Relaxed point defects in ZnAl2S4 (I-4)

Each is one defect in a periodic cell, named by the atoms that it adds and removes. Nearby atoms may have rearranged, and its site needn't be the most stable one. Unless it was free, the lattice is the bulk crystal's, which may come from another functional.

One Zn vacancy (Al32S64Zn15, charge -2), relaxed in r2SCAN+rVV10:
111
Lattice="0 -10.5572 -10.3161 -10.5572 0 -10.3161 10.5572 0 -10.3161" pbc="T T T"
S -1.279 -9.261 -27.146
Zn -2.614 -7.919 -25.812
S -3.996 -9.254 -24.461
S 1.274 -9.267 -24.464
S -1.28 -6.566 -24.445
Al 2.641 -10.555 -23.223
Al -2.639 -5.27 -23.196
S -6.626 -9.174 -21.981
S -1.349 -9.193 -21.972
S 3.93 -9.202 -21.963
S -3.938 -6.65 -21.975
S 1.345 -6.639 -21.973
S -1.359 -3.91 -21.961
Zn -5.319 -10.543 -20.641
Al -7.961 -7.975 -20.575
Al -2.646 -7.917 -20.626
Al 2.64 -7.912 -20.633
Zn -5.278 -5.278 -20.624
Zn 0.013 -5.24 -20.632
Al -2.595 -2.582 -20.576
S -9.195 -9.249 -19.312
S -3.919 -9.214 -19.291
S 1.362 -9.212 -19.293
S 6.649 -9.205 -19.304
S -6.636 -6.616 -19.303
S -1.355 -6.624 -19.3
S 3.907 -6.617 -19.289
S -3.922 -3.939 -19.303
S 1.378 -3.932 -19.285
S -1.362 -1.308 -19.311
Al -10.498 -7.955 -18.137
Al -5.29 -7.91 -18.057
Al 5.289 -7.92 -18.073
Al -5.267 -2.646 -18.056
Al -0.06 -2.602 -18.137
Al -0.002 -7.917 -18.044
S -6.571 -9.289 -16.816
S -1.287 -9.283 -16.798
S 3.995 -9.277 -16.819
S -3.983 -6.561 -16.803
S 1.298 -6.561 -16.804
S 6.572 -6.552 -16.815
S -9.276 -6.546 -16.818
S -6.574 -3.995 -16.803
S -1.281 -4.011 -16.818
S 3.986 -4.005 -16.815
S -3.986 -1.267 -16.816
S 1.279 -1.296 -16.83
Al -5.274 -10.551 -15.468
Zn -7.928 -7.911 -15.504
Zn 2.638 -7.943 -15.46
Al -10.551 -5.281 -15.472
Al -5.278 -5.278 -15.469
Al -0.005 -5.275 -15.472
Al 5.279 -5.279 -15.473
Zn -2.629 -2.646 -15.504
Zn 2.615 -2.638 -15.496
Al -5.283 -0.005 -15.468
Al 0 0 -15.51
Zn -2.644 -7.929 -15.445
Zn -7.912 -2.627 -15.445
S -4.007 -9.276 -14.124
S 1.294 -9.271 -14.119
S -6.561 -6.575 -14.138
S -1.266 -6.576 -14.126
S 4.005 -6.573 -14.135
S -9.291 -3.98 -14.126
S -3.996 -3.981 -14.138
S 1.28 -3.99 -14.128
S 6.552 -3.983 -14.134
S -6.551 -1.28 -14.125
S -1.274 -1.289 -14.148
S 3.996 -1.302 -14.144
Al -7.911 -5.265 -12.89
Al -2.645 -5.291 -12.891
Al 2.639 -5.286 -12.88
Al -2.641 -0.002 -12.907
Al -2.597 -10.502 -12.81
Al -7.96 -0.054 -12.81
S -1.345 -3.918 -11.656
S 3.938 -3.906 -11.659
S 1.349 -1.363 -11.656
S 6.627 -1.383 -11.665
S -1.302 -9.206 -11.631
S -3.933 -6.638 -11.641
S 1.359 -6.646 -11.645
S -6.624 -3.918 -11.641
S -9.254 -1.351 -11.631
S -3.929 -1.354 -11.647
Al -2.576 -7.967 -10.368
Al -7.981 -2.589 -10.368
Zn -5.279 -5.279 -10.33
Zn -0.013 -5.317 -10.315
Al -2.64 -2.645 -10.317
Al 2.646 -2.64 -10.31
Zn 0 0 -10.322
Zn 5.319 -0.014 -10.325
S -1.379 -6.624 -8.968
S -3.908 -3.939 -8.973
S 1.355 -3.931 -8.984
S -6.649 -1.351 -8.987
S -1.362 -1.344 -8.976
S 3.919 -1.342 -8.974
Al -5.289 -2.636 -7.757
Al 0.003 -2.639 -7.727
S -1.298 -3.996 -6.488
S -3.995 -1.28 -6.502
S 1.288 -1.273 -6.482
Zn -2.637 -2.615 -5.144
Al 0 0 -5.116
S -1.295 -1.284 -3.803
